Relaxed structures from a DFT study of O at the (11-22)[1-100] symmetric tilt grain boundary in hcp Ru

They can include metastable forms and reference structures, such as a clean host or a free molecule. Learned potentials proposed many of the starting structures, and made any amorphous part.

A periodic cell (ORu176), relaxed in r2SCAN with the first 24 atoms held:
177
Lattice="9.3673 5.0477 0 0 10.0955 0 0 0 25.3809" pbc="T T T"
Ru 0.763 2.331 0
Ru 1.579 4.855 0
Ru 6.263 4.855 0
Ru 0.763 7.378 0
Ru 5.446 7.378 0
Ru 1.579 9.902 0
Ru 6.263 9.902 0
Ru 5.446 12.426 0
Ru 3.11 3.063 1.249
Ru 3.916 5.587 1.249
Ru 8.599 5.587 1.249
Ru 3.11 8.111 1.249
Ru 7.793 8.111 1.249
Ru 3.916 10.635 1.249
Ru 8.599 10.635 1.249
Ru 7.793 13.159 1.249
Ru 3.11 3.063 24.132
Ru 3.916 5.587 24.132
Ru 8.599 5.587 24.132
Ru 3.11 8.111 24.132
Ru 7.793 8.111 24.132
Ru 3.916 10.635 24.132
Ru 8.599 10.635 24.132
Ru 7.793 13.159 24.132
Ru 1.579 1.248 2.311
Ru 0.762 3.775 2.314
Ru 5.449 3.776 2.32
Ru 1.579 6.3 2.316
Ru 6.262 6.298 2.319
Ru 0.762 8.814 2.311
Ru 5.447 8.821 2.319
Ru 6.264 11.345 2.318
Ru 3.121 4.511 3.493
Ru 7.801 4.497 3.5
Ru 3.905 7.027 3.501
Ru 8.587 7.025 3.494
Ru 3.117 9.545 3.505
Ru 7.798 9.551 3.498
Ru 3.909 12.074 3.497
Ru 8.595 12.07 3.494
Ru 1.573 2.701 4.579
Ru 0.781 5.214 4.614
Ru 5.465 5.224 4.611
Ru 1.56 7.747 4.617
Ru 6.239 7.747 4.614
Ru 0.793 10.261 4.611
Ru 5.466 10.27 4.623
Ru 6.248 12.793 4.615
Ru 3.928 3.444 5.748
Ru 3.131 5.958 5.784
Ru 7.79 5.96 5.786
Ru 3.903 8.482 5.785
Ru 8.558 8.502 5.762
Ru 3.127 11.006 5.782
Ru 7.812 11.021 5.767
Ru 8.593 13.533 5.786
Ru 0.69 1.641 6.715
Ru 6.258 4.148 6.905
Ru 1.563 4.172 6.889
Ru 0.78 6.662 6.912
Ru 5.473 6.672 6.907
Ru 1.558 9.17 6.918
Ru 6.249 9.197 6.907
Ru 5.466 11.705 6.893
Ru 3.312 2.451 8.002
Ru 8.591 4.848 8.079
Ru 3.932 4.908 8.075
Ru 3.133 7.403 8.071
Ru 7.81 7.402 8.069
Ru 3.912 9.903 8.088
Ru 8.555 9.953 8.052
Ru 7.801 12.445 8.079
O 1.561 1.812 8.41
Ru 5.472 3.07 9.216
Ru 1.59 5.61 9.196
Ru 6.266 5.588 9.198
Ru 0.748 8.023 9.198
Ru 5.47 8.109 9.2
Ru 6.24 10.636 9.2
Ru 0.67 3.26 9.273
Ru 1.597 10.309 9.399
Ru 3.107 3.768 10.39
Ru 3.935 6.288 10.371
Ru 8.611 6.282 10.41
Ru 3.183 8.749 10.434
Ru 7.784 8.821 10.382
Ru 3.933 11.331 10.394
Ru 8.593 11.355 10.392
Ru 7.789 13.876 10.392
Ru 1.571 1.941 11.469
Ru 0.784 4.51 11.479
Ru 5.46 4.484 11.46
Ru 1.575 6.998 11.483
Ru 6.27 7.015 11.462
Ru 5.451 9.535 11.482
Ru 6.258 12.048 11.462
Ru 0.732 9.484 11.552
Ru 3.928 2.692 12.71
Ru 3.112 5.212 12.714
Ru 7.785 5.213 12.71
Ru 3.932 7.736 12.733
Ru 8.609 7.737 12.712
Ru 3.112 10.264 12.729
Ru 7.787 10.261 12.727
Ru 8.589 12.77 12.736
Ru 1.577 1.965 13.956
Ru 0.765 4.488 13.976
Ru 5.455 4.488 13.963
Ru 1.578 7.009 13.973
Ru 6.26 7.015 13.963
Ru 0.777 9.539 13.995
Ru 5.454 9.54 13.971
Ru 6.259 12.062 13.966
Ru 3.104 3.779 15.035
Ru 3.924 6.298 15.043
Ru 8.607 6.309 15.042
Ru 3.105 8.825 15.045
Ru 7.79 8.828 15.037
Ru 3.921 11.352 15.04
Ru 8.605 11.355 15.043
Ru 7.787 13.877 15.044
Ru 0.779 3.058 16.218
Ru 5.461 3.06 16.216
Ru 1.567 5.579 16.218
Ru 6.251 5.583 16.216
Ru 0.778 8.105 16.221
Ru 5.462 8.106 16.218
Ru 1.57 10.636 16.228
Ru 6.25 10.631 16.219
Ru 3.124 2.344 17.334
Ru 3.904 4.864 17.331
Ru 8.588 4.867 17.334
Ru 3.124 7.39 17.335
Ru 7.805 7.389 17.333
Ru 3.906 9.914 17.334
Ru 8.588 9.912 17.336
Ru 7.806 12.437 17.333
Ru 0.779 1.607 18.491
Ru 1.563 4.13 18.494
Ru 6.247 4.131 18.492
Ru 0.779 6.652 18.493
Ru 5.463 6.654 18.49
Ru 1.563 9.177 18.493
Ru 6.248 9.177 18.492
Ru 5.464 11.703 18.492
Ru 3.907 3.42 19.611
Ru 3.122 5.944 19.61
Ru 7.806 5.944 19.611
Ru 3.907 8.468 19.612
Ru 8.59 8.469 19.61
Ru 3.123 10.992 19.61
Ru 7.805 10.993 19.611
Ru 8.59 13.515 19.611
Ru 1.563 2.685 20.77
Ru 0.781 5.209 20.769
Ru 5.464 5.209 20.768
Ru 1.563 7.732 20.77
Ru 6.247 7.732 20.77
Ru 0.781 10.256 20.769
Ru 5.465 10.257 20.769
Ru 6.246 12.78 20.77
Ru 3.119 4.492 21.883
Ru 7.802 4.492 21.882
Ru 3.908 7.015 21.883
Ru 8.592 7.015 21.885
Ru 3.119 9.539 21.883
Ru 7.803 9.54 21.883
Ru 3.908 12.062 21.884
Ru 8.592 12.064 21.883
Ru 1.581 1.247 23.063
Ru 0.762 3.77 23.062
Ru 5.445 3.769 23.062
Ru 1.58 6.295 23.063
Ru 6.264 6.295 23.062
Ru 0.762 8.817 23.061
Ru 5.445 8.817 23.062
Ru 6.263 11.342 23.064

A periodic cell (ORu176), relaxed in r2SCAN with the first 24 atoms held:
177
Lattice="9.3673 5.0477 0 0 10.0955 0 0 0 25.3809" pbc="T T T"
Ru 0.763 2.331 0
Ru 1.579 4.855 0
Ru 6.263 4.855 0
Ru 0.763 7.378 0
Ru 5.446 7.378 0
Ru 1.579 9.902 0
Ru 6.263 9.902 0
Ru 5.446 12.426 0
Ru 3.11 3.063 1.249
Ru 3.916 5.587 1.249
Ru 8.599 5.587 1.249
Ru 3.11 8.111 1.249
Ru 7.793 8.111 1.249
Ru 3.916 10.635 1.249
Ru 8.599 10.635 1.249
Ru 7.793 13.159 1.249
Ru 3.11 3.063 24.132
Ru 3.916 5.587 24.132
Ru 8.599 5.587 24.132
Ru 3.11 8.111 24.132
Ru 7.793 8.111 24.132
Ru 3.916 10.635 24.132
Ru 8.599 10.635 24.132
Ru 7.793 13.159 24.132
Ru 1.577 1.247 2.319
Ru 0.76 3.771 2.319
Ru 5.447 3.773 2.321
Ru 1.576 6.299 2.318
Ru 6.261 6.297 2.318
Ru 0.762 8.821 2.321
Ru 5.445 8.82 2.321
Ru 6.263 11.345 2.318
Ru 3.111 4.496 3.494
Ru 7.799 4.496 3.501
Ru 3.904 7.018 3.499
Ru 8.587 7.018 3.502
Ru 3.113 9.537 3.49
Ru 7.798 9.542 3.5
Ru 3.906 12.064 3.495
Ru 8.591 12.068 3.497
Ru 1.555 2.693 4.609
Ru 0.778 5.213 4.62
Ru 5.467 5.222 4.613
Ru 1.559 7.732 4.614
Ru 6.238 7.742 4.619
Ru 0.782 10.26 4.616
Ru 5.466 10.262 4.614
Ru 6.246 12.787 4.615
Ru 3.908 3.444 5.749
Ru 3.116 5.95 5.781
Ru 7.793 5.955 5.783
Ru 3.893 8.474 5.773
Ru 8.581 8.479 5.77
Ru 3.121 11.005 5.775
Ru 7.808 11.002 5.769
Ru 8.583 13.524 5.774
Ru 0.756 1.615 6.867
Ru 1.554 4.144 6.899
Ru 6.237 4.146 6.896
Ru 0.774 6.662 6.904
Ru 5.446 6.66 6.902
Ru 1.551 9.182 6.91
Ru 6.243 9.19 6.897
Ru 5.452 11.712 6.895
Ru 3.207 2.313 7.903
Ru 8.572 9.946 8.046
Ru 3.899 4.882 8.066
Ru 8.582 4.876 8.067
Ru 3.122 7.394 8.074
Ru 7.798 7.411 8.066
Ru 3.911 9.888 8.051
Ru 7.796 12.452 8.062
Ru 1.495 10.553 9.133
Ru 0.602 3.114 9.177
Ru 5.491 3.094 9.182
Ru 1.557 5.605 9.187
Ru 6.242 5.603 9.175
Ru 0.762 8.101 9.187
Ru 5.458 8.128 9.187
Ru 6.236 10.65 9.196
O 2.37 2.306 9.743
Ru 8.549 6.299 10.386
Ru 3.925 6.361 10.372
Ru 3.106 8.844 10.381
Ru 7.794 8.848 10.369
Ru 4.041 11.335 10.403
Ru 8.598 11.377 10.374
Ru 7.777 13.892 10.389
Ru 3.185 3.949 10.524
Ru 6.252 12.07 11.449
Ru 0.736 4.546 11.473
Ru 5.455 4.521 11.459
Ru 1.566 7.041 11.452
Ru 6.254 7.035 11.455
Ru 0.747 9.542 11.459
Ru 5.449 9.553 11.483
Ru 1.459 1.948 11.58
Ru 3.111 5.247 12.722
Ru 7.804 5.242 12.714
Ru 3.921 7.771 12.715
Ru 8.602 7.766 12.712
Ru 3.112 10.286 12.723
Ru 7.785 10.288 12.709
Ru 8.615 12.809 12.72
Ru 3.955 2.705 12.759
Ru 1.599 1.989 13.991
Ru 0.777 4.513 13.969
Ru 5.479 4.514 13.963
Ru 1.582 7.033 13.957
Ru 6.267 7.035 13.956
Ru 0.781 9.559 13.961
Ru 5.456 9.557 13.969
Ru 6.272 12.079 13.959
Ru 3.116 3.811 15.044
Ru 3.937 6.33 15.044
Ru 8.609 6.323 15.04
Ru 3.111 8.844 15.036
Ru 7.799 8.843 15.031
Ru 3.926 11.375 15.047
Ru 8.614 11.374 15.036
Ru 7.796 13.89 15.032
Ru 0.783 3.079 16.217
Ru 5.469 3.081 16.214
Ru 1.574 5.602 16.218
Ru 6.261 5.602 16.215
Ru 0.785 8.124 16.211
Ru 5.471 8.126 16.215
Ru 1.573 10.646 16.222
Ru 6.261 10.646 16.215
Ru 3.131 2.359 17.333
Ru 3.911 4.881 17.332
Ru 8.595 4.881 17.33
Ru 3.131 7.406 17.331
Ru 7.813 7.406 17.329
Ru 3.911 9.928 17.333
Ru 8.593 9.937 17.335
Ru 7.814 12.455 17.329
Ru 0.785 1.621 18.491
Ru 1.569 4.143 18.49
Ru 6.253 4.143 18.49
Ru 0.785 6.667 18.489
Ru 5.47 6.668 18.49
Ru 1.568 9.188 18.49
Ru 6.252 9.193 18.49
Ru 5.469 11.716 18.489
Ru 3.911 3.431 19.61
Ru 3.126 5.955 19.608
Ru 7.811 5.956 19.608
Ru 3.911 8.478 19.61
Ru 8.594 8.48 19.608
Ru 3.127 11.002 19.609
Ru 7.81 11.003 19.609
Ru 8.595 13.527 19.609
Ru 1.566 2.692 20.769
Ru 0.784 5.218 20.768
Ru 5.468 5.217 20.767
Ru 1.566 7.741 20.769
Ru 6.25 7.74 20.769
Ru 0.783 10.265 20.768
Ru 5.468 10.265 20.767
Ru 6.249 12.788 20.768
Ru 3.122 4.498 21.882
Ru 7.805 4.498 21.881
Ru 3.911 7.021 21.883
Ru 8.594 7.021 21.883
Ru 3.121 9.545 21.881
Ru 7.805 9.546 21.881
Ru 3.91 12.068 21.883
Ru 8.595 12.069 21.883
Ru 1.582 1.25 23.062
Ru 0.763 3.773 23.061
Ru 5.447 3.774 23.061
Ru 1.581 6.299 23.063
Ru 6.265 6.299 23.062
Ru 0.764 8.822 23.061
Ru 5.447 8.821 23.061
Ru 6.265 11.346 23.062

A periodic cell (ORu176), relaxed in r2SCAN with the first 24 atoms held:
177
Lattice="9.3673 5.0477 0 0 10.0955 0 0 0 25.3809" pbc="T T T"
Ru 0.763 2.331 0
Ru 1.579 4.855 0
Ru 6.263 4.855 0
Ru 0.763 7.378 0
Ru 5.446 7.378 0
Ru 1.579 9.902 0
Ru 6.263 9.902 0
Ru 5.446 12.426 0
Ru 3.11 3.063 1.249
Ru 3.916 5.587 1.249
Ru 8.599 5.587 1.249
Ru 3.11 8.111 1.249
Ru 7.793 8.111 1.249
Ru 3.916 10.635 1.249
Ru 8.599 10.635 1.249
Ru 7.793 13.159 1.249
Ru 3.11 3.063 24.132
Ru 3.916 5.587 24.132
Ru 8.599 5.587 24.132
Ru 3.11 8.111 24.132
Ru 7.793 8.111 24.132
Ru 3.916 10.635 24.132
Ru 8.599 10.635 24.132
Ru 7.793 13.159 24.132
Ru 1.579 1.246 2.316
Ru 0.762 3.769 2.32
Ru 5.445 3.769 2.319
Ru 1.58 6.293 2.316
Ru 6.264 6.293 2.317
Ru 0.762 8.816 2.319
Ru 5.446 8.816 2.319
Ru 6.262 11.342 2.315
Ru 3.118 4.492 3.498
Ru 7.803 4.491 3.499
Ru 3.907 7.014 3.496
Ru 8.591 7.014 3.497
Ru 3.119 9.539 3.498
Ru 7.802 9.54 3.498
Ru 3.906 12.062 3.496
Ru 8.591 12.062 3.496
Ru 1.562 2.685 4.613
Ru 0.782 5.211 4.613
Ru 5.465 5.209 4.612
Ru 1.562 7.734 4.612
Ru 6.246 7.733 4.611
Ru 0.782 10.258 4.614
Ru 5.465 10.258 4.612
Ru 6.247 12.78 4.611
Ru 3.907 3.421 5.769
Ru 3.122 5.947 5.771
Ru 7.807 5.945 5.771
Ru 3.906 8.47 5.769
Ru 8.59 8.468 5.769
Ru 3.122 10.995 5.77
Ru 7.808 10.994 5.771
Ru 8.59 13.516 5.767
Ru 0.781 1.607 6.892
Ru 1.564 4.129 6.89
Ru 6.247 4.126 6.885
Ru 0.779 6.654 6.891
Ru 5.463 6.655 6.886
Ru 1.565 9.177 6.889
Ru 6.249 9.178 6.887
Ru 5.464 11.701 6.89
Ru 3.126 2.342 8.049
Ru 3.904 4.865 8.046
Ru 8.591 4.864 8.049
Ru 3.124 7.392 8.048
Ru 7.81 7.392 8.044
Ru 3.9 9.919 8.045
Ru 8.59 9.912 8.047
Ru 7.81 12.439 8.046
Ru 6.251 5.576 9.148
Ru 5.457 8.117 9.147
Ru 0.781 3.062 9.167
Ru 5.464 3.054 9.165
Ru 1.566 5.585 9.162
Ru 0.781 8.108 9.165
Ru 1.571 10.629 9.167
Ru 6.251 10.631 9.165
Ru 3.11 3.775 10.337
Ru 3.927 6.303 10.337
Ru 8.617 6.308 10.329
Ru 7.794 8.842 10.339
Ru 3.93 11.349 10.348
Ru 8.609 11.355 10.349
Ru 7.793 13.876 10.344
Ru 3.115 8.828 10.351
Ru 6.248 7.011 11.34
Ru 1.584 1.962 11.415
Ru 0.777 4.495 11.418
Ru 5.451 4.486 11.407
Ru 1.569 7.023 11.415
Ru 0.772 9.538 11.42
Ru 5.457 9.536 11.426
Ru 6.262 12.059 11.417
Ru 3.087 5.207 12.642
Ru 7.826 5.212 12.637
Ru 3.919 2.689 12.676
Ru 3.928 7.744 12.676
Ru 8.652 7.745 12.68
Ru 3.108 10.265 12.676
Ru 7.796 10.264 12.68
Ru 8.602 12.792 12.662
Ru 6.395 7.022 13.721
Ru 1.569 1.957 13.923
Ru 0.753 4.494 13.927
Ru 5.465 4.462 13.894
Ru 1.564 7.026 13.905
Ru 0.776 9.528 13.928
Ru 5.461 9.562 13.932
Ru 6.26 12.07 13.924
Ru 3.703 6.173 14.936
Ru 3.082 3.735 15.013
Ru 8.619 6.313 15.008
Ru 3.098 8.845 15.029
Ru 7.792 8.837 15
Ru 3.919 11.349 15.006
Ru 8.601 11.354 15.018
Ru 7.814 13.858 14.999
O 5.419 6.847 15.374
Ru 5.443 3.046 16.198
Ru 0.767 3.065 16.198
Ru 6.332 5.412 16.249
Ru 1.558 5.586 16.208
Ru 0.787 8.119 16.196
Ru 1.565 10.643 16.195
Ru 6.288 10.728 16.191
Ru 5.456 8.426 16.39
Ru 3.112 2.366 17.313
Ru 3.902 4.886 17.323
Ru 8.606 4.883 17.31
Ru 3.116 7.424 17.325
Ru 7.803 7.414 17.337
Ru 8.583 9.931 17.328
Ru 7.826 12.454 17.325
Ru 3.839 9.989 17.364
Ru 0.776 1.621 18.48
Ru 6.239 4.144 18.485
Ru 1.559 4.151 18.479
Ru 0.781 6.675 18.48
Ru 5.468 6.688 18.497
Ru 1.569 9.195 18.493
Ru 5.465 11.728 18.495
Ru 6.28 9.228 18.57
Ru 3.903 3.437 19.606
Ru 3.124 5.961 19.601
Ru 7.805 5.961 19.597
Ru 3.902 8.49 19.614
Ru 8.596 8.487 19.606
Ru 3.113 11.013 19.621
Ru 7.82 11.021 19.616
Ru 8.589 13.537 19.616
Ru 1.564 2.699 20.771
Ru 0.783 5.224 20.767
Ru 5.467 5.226 20.765
Ru 1.563 7.746 20.768
Ru 6.245 7.744 20.774
Ru 0.783 10.271 20.767
Ru 5.46 10.271 20.785
Ru 6.248 12.786 20.778
Ru 3.12 4.503 21.881
Ru 7.801 4.501 21.885
Ru 3.909 7.023 21.879
Ru 8.593 7.021 21.88
Ru 7.804 9.547 21.88
Ru 3.118 9.552 21.886
Ru 3.908 12.082 21.887
Ru 8.595 12.075 21.885
Ru 1.577 1.255 23.063
Ru 0.762 3.776 23.06
Ru 5.447 3.777 23.064
Ru 1.58 6.3 23.062
Ru 6.263 6.294 23.066
Ru 0.763 8.823 23.061
Ru 5.447 8.823 23.065
Ru 6.264 11.35 23.068

A periodic cell (ORu176), relaxed in r2SCAN with the first 24 atoms held:
177
Lattice="9.3673 5.0477 0 0 10.0955 0 0 0 25.3809" pbc="T T T"
Ru 0.763 2.331 0
Ru 1.579 4.855 0
Ru 6.263 4.855 0
Ru 0.763 7.378 0
Ru 5.446 7.378 0
Ru 1.579 9.902 0
Ru 6.263 9.902 0
Ru 5.446 12.426 0
Ru 3.11 3.063 1.249
Ru 3.916 5.587 1.249
Ru 8.599 5.587 1.249
Ru 3.11 8.111 1.249
Ru 7.793 8.111 1.249
Ru 3.916 10.635 1.249
Ru 8.599 10.635 1.249
Ru 7.793 13.159 1.249
Ru 3.11 3.063 24.132
Ru 3.916 5.587 24.132
Ru 8.599 5.587 24.132
Ru 3.11 8.111 24.132
Ru 7.793 8.111 24.132
Ru 3.916 10.635 24.132
Ru 8.599 10.635 24.132
Ru 7.793 13.159 24.132
Ru 1.579 1.247 2.315
Ru 0.763 3.771 2.317
Ru 5.445 3.771 2.319
Ru 1.58 6.296 2.314
Ru 6.263 6.296 2.315
Ru 0.762 8.818 2.317
Ru 5.446 8.819 2.319
Ru 6.262 11.345 2.316
Ru 3.119 4.496 3.498
Ru 7.802 4.494 3.496
Ru 3.907 7.019 3.495
Ru 8.591 7.016 3.495
Ru 3.119 9.543 3.496
Ru 7.802 9.544 3.496
Ru 3.907 12.066 3.496
Ru 8.59 12.066 3.494
Ru 1.562 2.692 4.607
Ru 0.781 5.217 4.609
Ru 5.466 5.218 4.611
Ru 1.561 7.738 4.609
Ru 6.245 7.74 4.611
Ru 0.782 10.261 4.609
Ru 5.465 10.263 4.614
Ru 6.244 12.785 4.612
Ru 3.909 3.429 5.767
Ru 3.126 5.959 5.766
Ru 7.803 5.953 5.767
Ru 3.906 8.476 5.767
Ru 8.589 8.479 5.764
Ru 3.123 10.999 5.77
Ru 7.805 11.002 5.77
Ru 8.589 13.523 5.767
Ru 0.778 1.617 6.879
Ru 1.571 4.147 6.871
Ru 6.245 4.137 6.889
Ru 0.782 6.664 6.889
Ru 5.458 6.665 6.884
Ru 1.564 9.183 6.875
Ru 6.247 9.188 6.887
Ru 5.465 11.713 6.896
Ru 3.126 2.358 8.037
Ru 8.587 4.876 8.04
Ru 7.802 7.405 8.036
Ru 8.581 9.928 8.043
Ru 7.816 12.456 8.049
Ru 3.905 4.867 8.055
Ru 3.13 7.403 8.052
Ru 3.901 9.924 8.056
Ru 0.756 3.1 9.11
Ru 6.248 5.603 9.138
Ru 1.559 10.628 9.146
Ru 5.473 3.076 9.17
Ru 1.573 5.596 9.167
Ru 0.791 8.114 9.167
Ru 5.467 8.123 9.171
Ru 6.26 10.646 9.172
Ru 3.13 3.808 10.341
Ru 8.561 6.298 10.331
Ru 7.8 8.852 10.35
Ru 3.949 11.364 10.299
Ru 7.813 13.893 10.346
Ru 3.933 6.324 10.358
Ru 3.113 8.837 10.359
Ru 8.637 11.359 10.353
Ru 1.416 1.974 11.199
Ru 0.772 4.509 11.433
Ru 5.501 4.556 11.408
Ru 1.592 7.02 11.438
Ru 6.273 7.043 11.435
Ru 0.765 9.527 11.43
Ru 5.454 9.553 11.423
Ru 6.317 12.067 11.409
O 2.538 2.074 12.69
Ru 4.254 2.795 12.692
Ru 3.157 5.24 12.691
Ru 7.802 5.238 12.691
Ru 3.951 7.748 12.693
Ru 8.592 7.768 12.693
Ru 3.221 10.284 12.692
Ru 7.791 10.278 12.691
Ru 8.604 12.794 12.692
Ru 0.772 4.508 13.949
Ru 1.594 7.021 13.944
Ru 6.276 7.045 13.947
Ru 5.5 4.557 13.973
Ru 0.765 9.526 13.951
Ru 5.454 9.553 13.959
Ru 6.319 12.069 13.973
Ru 1.418 1.973 14.182
Ru 3.129 3.808 15.043
Ru 3.934 6.322 15.024
Ru 3.113 8.836 15.024
Ru 7.801 8.851 15.035
Ru 8.638 11.358 15.03
Ru 7.814 13.892 15.038
Ru 8.562 6.296 15.051
Ru 3.949 11.364 15.083
Ru 5.472 3.075 16.212
Ru 1.574 5.595 16.215
Ru 6.248 5.603 16.243
Ru 0.79 8.114 16.215
Ru 5.466 8.123 16.212
Ru 1.559 10.627 16.235
Ru 6.261 10.645 16.209
Ru 0.756 3.098 16.272
Ru 3.125 2.358 17.344
Ru 3.907 4.868 17.327
Ru 8.588 4.877 17.342
Ru 3.13 7.403 17.328
Ru 7.802 7.406 17.345
Ru 3.902 9.925 17.325
Ru 8.583 9.93 17.338
Ru 7.815 12.457 17.331
Ru 0.779 1.618 18.503
Ru 1.571 4.148 18.511
Ru 6.245 4.138 18.493
Ru 0.783 6.665 18.493
Ru 5.457 6.666 18.498
Ru 1.564 9.184 18.506
Ru 6.247 9.189 18.494
Ru 5.465 11.713 18.487
Ru 3.91 3.429 19.614
Ru 3.126 5.958 19.615
Ru 7.804 5.952 19.615
Ru 3.907 8.476 19.613
Ru 8.59 8.479 19.617
Ru 3.124 10.999 19.611
Ru 7.806 11 19.611
Ru 8.59 13.521 19.613
Ru 1.563 2.692 20.775
Ru 0.781 5.215 20.773
Ru 5.466 5.216 20.771
Ru 1.562 7.737 20.774
Ru 6.246 7.74 20.772
Ru 0.781 10.26 20.774
Ru 5.465 10.262 20.768
Ru 6.246 12.786 20.771
Ru 3.12 4.497 21.884
Ru 7.802 4.496 21.885
Ru 3.909 7.019 21.886
Ru 8.592 7.018 21.885
Ru 3.12 9.543 21.884
Ru 7.803 9.545 21.885
Ru 3.908 12.066 21.884
Ru 8.591 12.068 21.887
Ru 1.58 1.249 23.065
Ru 0.763 3.773 23.064
Ru 5.445 3.772 23.063
Ru 1.58 6.298 23.065
Ru 6.264 6.298 23.065
Ru 0.762 8.82 23.064
Ru 5.446 8.819 23.063
Ru 6.263 11.345 23.064

A periodic cell (ORu175), relaxed in r2SCAN with the first 24 atoms held:
176
Lattice="9.3673 5.0477 0 0 10.0955 0 0 0 25.3809" pbc="T T T"
Ru 0.763 2.331 0
Ru 1.579 4.855 0
Ru 6.263 4.855 0
Ru 0.763 7.378 0
Ru 5.446 7.378 0
Ru 1.579 9.902 0
Ru 6.263 9.902 0
Ru 5.446 12.426 0
Ru 3.11 3.063 1.249
Ru 3.916 5.587 1.249
Ru 8.599 5.587 1.249
Ru 3.11 8.111 1.249
Ru 7.793 8.111 1.249
Ru 3.916 10.635 1.249
Ru 8.599 10.635 1.249
Ru 7.793 13.159 1.249
Ru 3.11 3.063 24.132
Ru 3.916 5.587 24.132
Ru 8.599 5.587 24.132
Ru 3.11 8.111 24.132
Ru 7.793 8.111 24.132
Ru 3.916 10.635 24.132
Ru 8.599 10.635 24.132
Ru 7.793 13.159 24.132
Ru 1.578 1.25 2.323
Ru 0.761 3.765 2.326
Ru 5.449 3.772 2.326
Ru 1.579 6.296 2.321
Ru 6.262 6.297 2.322
Ru 0.762 8.821 2.321
Ru 5.443 8.818 2.325
Ru 6.264 11.343 2.321
Ru 3.12 4.494 3.506
Ru 7.806 4.495 3.502
Ru 3.908 7.017 3.505
Ru 8.591 7.022 3.5
Ru 3.117 9.542 3.503
Ru 7.803 9.542 3.509
Ru 3.91 12.062 3.502
Ru 8.59 12.054 3.513
Ru 1.567 2.695 4.612
Ru 0.785 5.214 4.629
Ru 5.464 5.215 4.625
Ru 1.562 7.737 4.62
Ru 6.247 7.739 4.618
Ru 0.785 10.264 4.649
Ru 5.467 10.258 4.623
Ru 6.246 12.785 4.627
Ru 3.908 3.429 5.771
Ru 3.118 5.947 5.782
Ru 7.806 5.951 5.773
Ru 3.91 8.46 5.787
Ru 8.594 8.472 5.793
Ru 3.122 11.001 5.779
Ru 7.809 10.995 5.793
Ru 8.589 13.517 5.782
Ru 0.782 1.611 6.868
Ru 1.554 4.146 6.928
Ru 6.251 4.138 6.904
Ru 0.782 6.646 6.916
Ru 5.488 6.665 6.92
Ru 1.565 9.181 6.908
Ru 6.243 9.193 6.903
Ru 5.443 11.71 6.915
Ru 3.158 2.355 8.04
Ru 7.78 7.405 8.043
Ru 3.897 4.869 8.064
Ru 8.583 4.869 8.058
Ru 3.119 7.389 8.071
Ru 3.893 9.916 8.068
Ru 8.621 9.91 8.07
Ru 7.812 12.431 8.062
Ru 1.581 10.614 9.145
Ru 5.473 3.075 9.183
Ru 1.56 5.581 9.167
Ru 6.256 5.594 9.189
Ru 0.783 8.117 9.181
Ru 5.461 8.118 9.182
Ru 6.245 10.641 9.181
O 0.716 2.206 9.658
Ru 3.129 3.811 10.358
Ru 3.918 6.331 10.368
Ru 8.529 6.289 10.37
Ru 3.097 8.845 10.372
Ru 7.755 8.856 10.373
Ru 8.612 11.339 10.368
Ru 3.946 11.381 10.356
Ru 7.79 13.88 10.373
Ru 1.621 2.006 11.447
Ru 0.771 4.499 11.442
Ru 5.424 4.498 11.435
Ru 1.574 7.018 11.447
Ru 6.252 7.02 11.444
Ru 5.471 9.538 11.432
Ru 6.256 12.074 11.441
Ru 0.775 9.527 11.452
Ru 3.912 2.707 12.688
Ru 3.11 5.24 12.698
Ru 7.789 5.242 12.69
Ru 3.926 7.763 12.703
Ru 8.606 7.779 12.693
Ru 3.101 10.292 12.687
Ru 7.784 10.294 12.695
Ru 8.603 12.81 12.699
Ru 1.571 1.996 13.94
Ru 0.771 4.521 13.926
Ru 5.457 4.511 13.934
Ru 1.578 7.04 13.938
Ru 6.261 7.039 13.941
Ru 0.76 9.561 13.943
Ru 5.447 9.56 13.936
Ru 6.258 12.085 13.94
Ru 3.105 3.804 15.019
Ru 3.923 6.324 15.013
Ru 8.606 6.33 15.019
Ru 7.79 8.85 15.016
Ru 3.103 8.852 15.014
Ru 3.921 11.372 15.018
Ru 8.606 11.375 15.018
Ru 7.788 13.894 15.018
Ru 0.773 3.085 16.193
Ru 5.457 3.08 16.194
Ru 1.565 5.603 16.197
Ru 6.248 5.602 16.195
Ru 0.778 8.127 16.196
Ru 5.46 8.128 16.194
Ru 1.564 10.653 16.197
Ru 6.247 10.65 16.195
Ru 3.123 2.36 17.313
Ru 3.904 4.883 17.316
Ru 8.587 4.884 17.314
Ru 3.123 7.409 17.314
Ru 7.806 7.408 17.313
Ru 3.903 9.931 17.313
Ru 8.586 9.933 17.316
Ru 7.806 12.455 17.313
Ru 0.779 1.621 18.474
Ru 1.562 4.145 18.473
Ru 6.245 4.145 18.475
Ru 0.779 6.669 18.474
Ru 5.463 6.669 18.474
Ru 1.562 9.192 18.476
Ru 6.245 9.193 18.475
Ru 5.462 11.717 18.474
Ru 3.905 3.432 19.597
Ru 3.121 5.957 19.596
Ru 7.805 5.956 19.597
Ru 3.905 8.48 19.598
Ru 8.588 8.48 19.597
Ru 3.122 11.004 19.597
Ru 7.805 11.004 19.597
Ru 8.589 13.527 19.596
Ru 1.562 2.694 20.759
Ru 0.781 5.218 20.758
Ru 5.464 5.218 20.758
Ru 1.561 7.742 20.758
Ru 6.245 7.741 20.758
Ru 0.781 10.266 20.757
Ru 5.465 10.265 20.757
Ru 6.245 12.789 20.758
Ru 3.118 4.498 21.875
Ru 7.803 4.498 21.874
Ru 3.907 7.021 21.876
Ru 8.592 7.021 21.876
Ru 3.119 9.546 21.875
Ru 7.802 9.546 21.875
Ru 3.907 12.069 21.876
Ru 8.591 12.069 21.876
Ru 1.58 1.252 23.057
Ru 0.762 3.774 23.056
Ru 5.446 3.773 23.056
Ru 1.579 6.299 23.058
Ru 6.263 6.299 23.057
Ru 0.762 8.822 23.055
Ru 5.446 8.822 23.055
Ru 6.263 11.347 23.057
